Relaxed structures from a DFT study of SiClF2 adsorbed on Si-terminated Mo3Si(110)

They can include metastable forms and reference structures, such as a clean host or a free molecule. Learned potentials proposed many of the starting structures, and made any amorphous part.

A slab (ClF2Mo48Si25), relaxed in rev-vdW-DF2 with the first 32 atoms held:
76
Lattice="11.9807 0 0 -3.9936 11.2955 0 0 0 22.5" pbc="T T F"
Si 5.99 0 6
Si 9.984 1.412 6
Si 1.997 2.824 6
Si 5.99 4.236 6
Si -1.997 5.648 6
Si 1.997 7.06 6
Si 5.99 8.472 6
Si -1.997 9.884 6
Mo 0.499 0.706 6.865
Mo 3.494 0.706 6.865
Mo -0.499 3.53 6.865
Mo 8.486 3.53 6.865
Mo 4.493 6.354 6.865
Mo 7.488 6.354 6.865
Mo 0.499 9.178 6.865
Mo 3.494 9.178 6.865
Mo 7.987 0.706 7.729
Mo 5.99 2.118 7.729
Mo 3.994 3.53 7.729
Mo 1.997 4.942 7.729
Mo 0 6.354 7.729
Mo -1.997 7.766 7.729
Mo 7.987 9.178 7.729
Mo 5.99 10.589 7.729
Mo 1.498 2.118 8.594
Mo 10.483 2.118 8.594
Mo 6.489 4.942 8.594
Mo 9.485 4.942 8.594
Mo 2.496 7.766 8.594
Mo 5.491 7.766 8.594
Mo -1.498 10.589 8.594
Mo 1.498 10.589 8.594
Si 0.004 0.01 9.436
Si 3.995 1.397 9.441
Si 7.992 2.831 9.444
Si -0.011 4.226 9.432
Si 4.01 5.659 9.441
Si 7.971 7.05 9.443
Si 0.007 8.481 9.43
Si 3.984 9.875 9.441
Mo 9.405 0.638 10.297
Mo 6.573 0.781 10.325
Mo 5.46 3.43 10.323
Mo 2.563 3.616 10.311
Mo 1.437 6.265 10.316
Mo -1.443 6.437 10.317
Mo -2.563 9.09 10.315
Mo 6.518 9.274 10.32
Mo 0.011 2.129 11.143
Mo -0.009 10.575 11.148
Mo 2.001 0.705 11.153
Mo 9.979 3.53 11.165
Mo 7.986 4.944 11.174
Mo 5.991 6.361 11.168
Mo 3.989 7.762 11.17
Mo 1.994 9.165 11.154
Mo 4.443 2.029 12.093
Mo 0.453 4.875 12.099
Mo 3.534 4.993 12.115
Mo 8.428 7.711 12.115
Mo -0.458 7.825 12.105
Mo 7.553 10.664 12.078
Mo 7.579 2.228 12.219
Mo 4.398 10.506 12.245
Si 9.982 1.322 12.625
Si 6.002 0.046 12.663
Si 2.046 2.883 12.681
Si 5.927 4.174 12.69
Si -1.956 5.715 12.689
Si 1.95 6.994 12.69
Si 6.022 8.56 12.715
Si -2.04 9.817 12.685
Si 4.298 11.109 14.659
Cl 7.731 2.001 14.84
F 3.177 10.488 15.64
F 5.604 11.129 15.61

A slab (ClF2Mo48Si25), relaxed in rev-vdW-DF2 with the first 32 atoms held:
76
Lattice="11.9807 0 0 -3.9936 11.2955 0 0 0 22.5" pbc="T T F"
Si 5.99 0 6
Si 9.984 1.412 6
Si 1.997 2.824 6
Si 5.99 4.236 6
Si -1.997 5.648 6
Si 1.997 7.06 6
Si 5.99 8.472 6
Si -1.997 9.884 6
Mo 0.499 0.706 6.865
Mo 3.494 0.706 6.865
Mo -0.499 3.53 6.865
Mo 8.486 3.53 6.865
Mo 4.493 6.354 6.865
Mo 7.488 6.354 6.865
Mo 0.499 9.178 6.865
Mo 3.494 9.178 6.865
Mo 7.987 0.706 7.729
Mo 5.99 2.118 7.729
Mo 3.994 3.53 7.729
Mo 1.997 4.942 7.729
Mo 0 6.354 7.729
Mo -1.997 7.766 7.729
Mo 7.987 9.178 7.729
Mo 5.99 10.589 7.729
Mo 1.498 2.118 8.594
Mo 10.483 2.118 8.594
Mo 6.489 4.942 8.594
Mo 9.485 4.942 8.594
Mo 2.496 7.766 8.594
Mo 5.491 7.766 8.594
Mo -1.498 10.589 8.594
Mo 1.498 10.589 8.594
Si 0.004 0.012 9.44
Si 3.985 1.393 9.443
Si 8 2.828 9.44
Si -0.005 4.227 9.43
Si 3.999 5.66 9.432
Si 7.98 7.05 9.436
Si 0.003 8.491 9.445
Si 3.986 9.873 9.447
Mo 9.438 0.603 10.321
Mo 6.564 0.774 10.322
Mo 5.432 3.438 10.312
Mo 2.558 3.615 10.318
Mo 1.437 6.274 10.318
Mo -1.438 6.446 10.316
Mo -2.577 9.118 10.32
Mo 6.536 9.268 10.298
Mo 9.993 3.546 11.144
Mo 5.983 6.338 11.143
Mo 1.994 0.705 11.175
Mo 0.009 2.121 11.152
Mo 7.988 4.938 11.155
Mo 3.991 7.768 11.165
Mo 1.995 9.178 11.174
Mo -0.007 10.586 11.171
Mo 4.455 2.061 12.114
Mo 7.551 2.185 12.102
Mo 0.456 4.882 12.105
Mo 3.541 5.006 12.101
Mo 8.438 7.683 12.081
Mo -0.466 7.84 12.114
Mo 4.447 10.504 12.176
Mo 7.515 10.709 12.249
Si 6.065 8.495 12.628
Si 6.035 0.074 12.695
Si 9.952 1.413 12.66
Si 2.041 2.888 12.691
Si 5.949 4.168 12.682
Si -1.949 5.711 12.686
Si 1.946 6.997 12.69
Si -2.075 9.822 12.718
F 4.982 10.508 14.622
Si 6.67 10.662 14.61
F 7.059 9.474 15.631
Cl 10.909 1.08 15.802

A slab (ClF2Mo48Si25), relaxed in rev-vdW-DF2 with the first 32 atoms held:
76
Lattice="11.9807 0 0 -3.9936 11.2955 0 0 0 22.5" pbc="T T F"
Si 5.99 0 6
Si 9.984 1.412 6
Si 1.997 2.824 6
Si 5.99 4.236 6
Si -1.997 5.648 6
Si 1.997 7.06 6
Si 5.99 8.472 6
Si -1.997 9.884 6
Mo 0.499 0.706 6.865
Mo 3.494 0.706 6.865
Mo -0.499 3.53 6.865
Mo 8.486 3.53 6.865
Mo 4.493 6.354 6.865
Mo 7.488 6.354 6.865
Mo 0.499 9.178 6.865
Mo 3.494 9.178 6.865
Mo 7.987 0.706 7.729
Mo 5.99 2.118 7.729
Mo 3.994 3.53 7.729
Mo 1.997 4.942 7.729
Mo 0 6.354 7.729
Mo -1.997 7.766 7.729
Mo 7.987 9.178 7.729
Mo 5.99 10.589 7.729
Mo 1.498 2.118 8.594
Mo 10.483 2.118 8.594
Mo 6.489 4.942 8.594
Mo 9.485 4.942 8.594
Mo 2.496 7.766 8.594
Mo 5.491 7.766 8.594
Mo -1.498 10.589 8.594
Mo 1.498 10.589 8.594
Si 0.007 0.013 9.436
Si 3.992 1.41 9.44
Si 7.997 2.838 9.44
Si -0.003 4.221 9.443
Si 4.004 5.662 9.44
Si 7.977 7.045 9.439
Si 0.01 8.483 9.436
Si 3.981 9.876 9.443
Mo 9.422 0.622 10.318
Mo 6.527 0.8 10.316
Mo 5.436 3.453 10.304
Mo 2.572 3.596 10.316
Mo 1.439 6.267 10.318
Mo -1.436 6.438 10.317
Mo -2.558 9.089 10.318
Mo 6.548 9.264 10.317
Mo 1.996 0.699 11.153
Mo 0.004 2.117 11.163
Mo 9.991 3.535 11.162
Mo 7.987 4.947 11.165
Mo 5.995 6.356 11.165
Mo 3.996 7.774 11.162
Mo 1.995 9.181 11.164
Mo -0.006 10.587 11.154
Mo 7.545 2.197 12.078
Mo 0.467 4.876 12.116
Mo 3.55 5.022 12.079
Mo 8.444 7.705 12.109
Mo -0.457 7.828 12.108
Mo 4.441 10.538 12.116
Mo 7.532 10.65 12.108
Mo 4.393 1.979 12.226
Si 6.031 0.071 12.698
Si 9.941 1.351 12.687
Si 2.049 2.886 12.697
Si 5.922 4.139 12.678
Si -1.945 5.712 12.689
Si 1.954 6.999 12.687
Si 6.033 8.542 12.688
Si -2.035 9.829 12.694
Si 4.378 1.957 14.759
F 5.81 1.803 15.503
F 3.762 3.259 15.502
Cl 3.252 0.366 15.557

A slab (ClF2Mo48Si25), relaxed in rev-vdW-DF2 with the first 32 atoms held:
76
Lattice="11.9807 0 0 -3.9936 11.2955 0 0 0 22.5" pbc="T T F"
Si 5.99 0 6
Si 9.984 1.412 6
Si 1.997 2.824 6
Si 5.99 4.236 6
Si -1.997 5.648 6
Si 1.997 7.06 6
Si 5.99 8.472 6
Si -1.997 9.884 6
Mo 0.499 0.706 6.865
Mo 3.494 0.706 6.865
Mo -0.499 3.53 6.865
Mo 8.486 3.53 6.865
Mo 4.493 6.354 6.865
Mo 7.488 6.354 6.865
Mo 0.499 9.178 6.865
Mo 3.494 9.178 6.865
Mo 7.987 0.706 7.729
Mo 5.99 2.118 7.729
Mo 3.994 3.53 7.729
Mo 1.997 4.942 7.729
Mo 0 6.354 7.729
Mo -1.997 7.766 7.729
Mo 7.987 9.178 7.729
Mo 5.99 10.589 7.729
Mo 1.498 2.118 8.594
Mo 10.483 2.118 8.594
Mo 6.489 4.942 8.594
Mo 9.485 4.942 8.594
Mo 2.496 7.766 8.594
Mo 5.491 7.766 8.594
Mo -1.498 10.589 8.594
Mo 1.498 10.589 8.594
Si 0.009 0.011 9.438
Si 3.983 1.401 9.443
Si 7.995 2.836 9.435
Si -0.004 4.233 9.443
Si 4.004 5.662 9.442
Si 7.984 7.045 9.444
Si 0.01 8.487 9.439
Si 3.984 9.869 9.438
Mo 9.423 0.616 10.318
Mo 6.55 0.79 10.317
Mo 5.43 3.446 10.314
Mo 2.534 3.619 10.309
Mo 1.444 6.281 10.297
Mo -1.423 6.422 10.317
Mo -2.555 9.093 10.319
Mo 6.552 9.261 10.32
Mo 1.995 0.714 11.167
Mo -0.003 2.112 11.162
Mo 9.979 3.52 11.156
Mo 7.989 4.939 11.166
Mo 5.995 6.358 11.163
Mo 3.994 7.773 11.166
Mo 2.001 9.179 11.165
Mo 0.002 10.597 11.162
Mo 4.439 2.068 12.106
Mo 7.528 2.181 12.108
Mo 3.532 4.999 12.07
Mo 8.453 7.704 12.118
Mo -0.439 7.843 12.082
Mo 4.446 10.524 12.109
Mo 7.531 10.648 12.113
Mo 0.395 4.782 12.186
Si 6.03 0.07 12.687
Si 9.934 1.345 12.689
Si 2.031 2.879 12.741
Si 5.938 4.176 12.686
Si -1.941 5.715 12.693
Si 1.929 6.956 12.675
Si 6.04 8.533 12.693
Si -2.037 9.821 12.688
Si 0.294 4.357 14.657
Cl 1.595 2.646 15.251
F -1.078 3.8 15.305
F 0.798 5.455 15.722
